Relaxed structures: Fm-3m K2S(111) on I-42d ZnCN2(100)

2 cells of K2S(111) on 1 of ZnCN2(100), with [10-1] along [001]; the film is strained by +4.6% and −3.6% in the plane and −0.2% along its normal. The learned potential PET-MAD placed the film on the substrate, for up to three pairs of terminations. DFT then relaxed up to 6 Å on each side of the interface, with the rest of the substrate held and the rest of the film rigid, and the same atoms of each slab alone.

The interface (20 C, 20 K, 40 N, 10 S and 20 Zn atoms), relaxed in r2SCAN+rVV10:
110
Lattice="5.4492 0 0 0 8.6927 0 0 0 56" pbc="T T F"
N 0.304 1.459 7.299
C 4.766 2.172 7.287
N 3.779 2.885 7.317
Zn 2.032 2.195 7.457
N 2.441 0.159 8.452
N 1.641 4.176 8.455
C 0.643 4.594 8.997
C 3.441 8.445 8.996
Zn 0.622 0.336 9.087
Zn 3.465 4.012 9.107
N 5.055 4.994 9.521
N 4.485 8.055 9.518
N 0.913 1.716 10.58
C 2.043 2.175 10.626
N 3.174 2.633 10.588
Zn 4.767 6.527 10.753
Zn 4.771 2.173 11.62
C 2.044 6.518 11.747
N 3.147 5.99 11.772
N 0.941 7.046 11.778
N 4.52 0.618 12.847
N 5.016 3.728 12.847
C 3.406 0.582 13.355
C 0.681 3.764 13.355
Zn 3.406 4.741 13.355
Zn 0.681 8.298 13.355
N 2.291 0.618 13.864
N 1.796 3.728 13.864
N 3.653 6.011 14.91
C 4.768 6.519 14.946
N 0.433 7.028 14.91
Zn 2.043 2.173 15.134
Zn 2.043 6.519 15.923
N 0.433 1.665 16.147
C 4.768 2.173 16.111
N 3.653 2.682 16.147
N 1.796 4.965 17.193
N 2.291 8.074 17.193
Zn 0.681 0.395 17.702
Zn 3.406 3.951 17.702
C 0.681 4.928 17.702
C 3.406 8.111 17.702
N 5.016 4.965 18.21
N 4.52 8.074 18.21
N 0.929 1.665 19.256
C 2.043 2.173 19.293
N 3.158 2.682 19.256
Zn 4.768 6.519 19.48
Zn 4.768 2.173 20.27
N 3.158 6.011 20.493
C 2.043 6.519 20.457
N 0.929 7.028 20.493
N 4.52 0.618 21.54
N 5.016 3.728 21.54
C 3.406 0.582 22.048
C 0.681 3.764 22.048
Zn 3.406 4.741 22.048
Zn 0.681 8.298 22.048
N 2.291 0.618 22.556
N 1.796 3.728 22.556
N 3.647 5.995 23.622
N 0.423 7.024 23.64
C 4.757 6.51 23.666
Zn 2.041 2.188 23.792
N 0.398 1.671 24.71
C 4.739 2.193 24.723
Zn 2.013 6.381 24.68
N 3.634 2.7 24.797
N 2.279 7.967 25.934
N 1.724 4.91 25.983
Zn 0.66 0.359 26.14
Zn 3.339 3.888 26.433
C 3.38 8.158 26.441
C 0.588 4.837 26.489
N 4.943 4.84 27
N 4.461 8.319 26.988
N 0.899 1.471 27.871
C 2.002 1.985 27.896
N 3.142 2.447 27.855
Zn 4.508 1.079 28.576
K 1.252 7.123 28.726
K 4.407 4.034 29.685
S 4.327 0.646 30.715
S 1.65 5.069 30.876
K 1.622 2.029 31.583
K 4.321 6.489 31.872
K 4.342 0.817 33.926
K 1.613 5.118 33.951
S 1.615 2.192 34.965
S 4.339 6.538 34.965
K 4.337 3.6 36.029
K 1.613 7.947 36.029
K 1.614 2.23 38.145
K 4.338 6.576 38.145
S 4.339 3.64 39.211
S 1.615 7.987 39.211
K 4.337 0.702 40.274
K 1.613 5.049 40.274
K 4.338 3.679 42.39
K 1.614 8.025 42.39
S 4.339 0.743 43.456
S 1.615 5.089 43.456
K 1.611 2.15 44.493
K 4.335 6.496 44.493
K 4.35 0.812 46.603
K 1.625 5.158 46.603
S 1.621 2.218 47.68
S 4.346 6.564 47.68
K 4.343 3.646 48.733
K 1.618 7.992 48.733

The strained slab of Fm-3m K2S(111) alone (20 K and 10 S atoms), relaxed in r2SCAN+rVV10:
30
Lattice="5.4492 0 0 0 8.6927 0 0 0 33.6" pbc="T T F"
K 4.332 3.639 7.273
K 1.608 7.987 7.275
S 4.333 0.719 8.328
S 1.613 5.064 8.331
K 1.608 2.143 9.411
K 4.338 6.476 9.405
K 4.342 0.817 11.517
K 1.619 5.165 11.519
S 1.617 2.223 12.559
S 4.342 6.569 12.559
K 4.34 3.631 13.623
K 1.615 7.978 13.623
K 1.616 2.261 15.739
K 4.341 6.607 15.739
S 4.342 3.672 16.805
S 1.617 8.018 16.805
K 4.34 0.734 17.868
K 1.615 5.08 17.868
K 4.341 3.71 19.985
K 1.616 8.056 19.985
S 4.342 0.774 21.05
S 1.617 5.12 21.05
K 1.613 2.181 22.087
K 4.338 6.527 22.087
K 4.353 0.843 24.197
K 1.628 5.189 24.197
S 1.624 2.249 25.274
S 4.348 6.596 25.274
K 4.346 3.677 26.327
K 1.621 8.023 26.327

The interface (20 C, 20 K, 40 N, 10 S and 20 Zn atoms), relaxed in r2SCAN+rVV10:
110
Lattice="5.4492 0 0 0 8.6927 0 0 0 56" pbc="T T F"
N 1.839 4.69 6.676
C 0.747 4.885 7.109
Zn 3.452 4.082 7.43
N 5.048 5.148 7.539
N 3.368 2.524 8.535
C 2.213 2.099 8.773
N 1.129 1.661 8.99
Zn 4.955 6.158 9.158
Zn 4.859 2.085 9.686
C 2.121 6.527 9.923
N 3.218 6.002 9.973
N 1.005 7.024 9.972
N 5.037 3.784 10.927
N 4.534 0.599 11.02
C 3.432 0.566 11.541
C 0.687 3.777 11.462
Zn 0.716 8.321 11.515
Zn 3.415 4.7 11.568
N 1.787 3.708 11.99
N 2.33 0.595 12.067
N 3.653 6.011 13.057
C 4.768 6.519 13.093
N 0.433 7.028 13.057
Zn 2.043 2.173 13.28
Zn 2.043 6.519 14.07
N 0.433 1.665 14.293
C 4.768 2.173 14.257
N 3.653 2.682 14.293
N 1.796 4.965 15.34
N 2.291 8.074 15.34
Zn 0.681 0.395 15.848
Zn 3.406 3.951 15.848
C 0.681 4.928 15.848
C 3.406 8.111 15.848
N 5.016 4.965 16.357
N 4.52 8.074 16.357
N 0.929 1.665 17.403
C 2.043 2.173 17.439
N 3.158 2.682 17.403
Zn 4.768 6.519 17.627
Zn 4.768 2.173 18.416
N 3.158 6.011 18.64
C 2.043 6.519 18.604
N 0.929 7.028 18.64
N 4.52 0.618 19.686
N 5.016 3.728 19.686
C 3.406 0.582 20.195
C 0.681 3.764 20.195
Zn 3.406 4.741 20.195
Zn 0.681 8.298 20.195
N 2.291 0.618 20.703
N 1.796 3.728 20.703
N 3.653 6.011 21.749
N 0.433 7.028 21.749
C 4.768 6.519 21.786
Zn 2.043 2.173 21.973
Zn 2.043 6.519 22.763
N 0.433 1.665 22.986
C 4.768 2.173 22.95
N 3.653 2.682 22.986
N 1.744 4.975 24.027
N 2.353 8.078 24.022
Zn 3.377 3.992 24.46
C 3.466 8.058 24.537
Zn 0.721 0.372 24.566
C 0.669 4.876 24.595
N 4.586 7.98 25.026
N 5.04 4.822 25.186
N 0.919 1.742 26.043
N 3.168 2.696 26.025
C 2.058 2.206 26.083
Zn 4.938 6.55 26.446
Zn 4.934 2.878 26.751
N 1.205 6.918 27.177
C 2.334 6.572 27.39
N 3.502 6.257 27.703
N 5.176 3.712 28.435
C 0.927 3.804 28.806
N 2.054 3.878 29.189
Zn 3.758 4.942 29.237
K 3.808 1.834 30.134
K 1.173 6.862 30.108
S 4.086 5.404 31.403
S 1.135 0.825 31.531
K 1.315 3.813 32.228
K 3.894 8.256 32.594
K 1.212 0.835 34.636
K 3.985 5.151 34.587
S 1.238 3.764 35.657
S 3.962 8.111 35.657
K 3.961 2.356 36.72
K 1.236 6.702 36.72
K 1.237 3.726 38.836
K 3.962 8.072 38.836
S 3.962 2.315 39.902
S 1.238 6.662 39.902
K 1.236 0.907 40.966
K 3.961 5.253 40.966
K 3.962 2.277 43.082
K 1.237 6.624 43.082
S 1.238 0.867 44.147
S 3.962 5.213 44.147
K 1.234 3.806 45.184
K 3.958 8.152 45.184
K 1.249 0.798 47.294
K 3.973 5.144 47.294
S 1.244 3.738 48.371
S 3.969 8.084 48.371
K 3.966 2.31 49.424
K 1.242 6.656 49.424
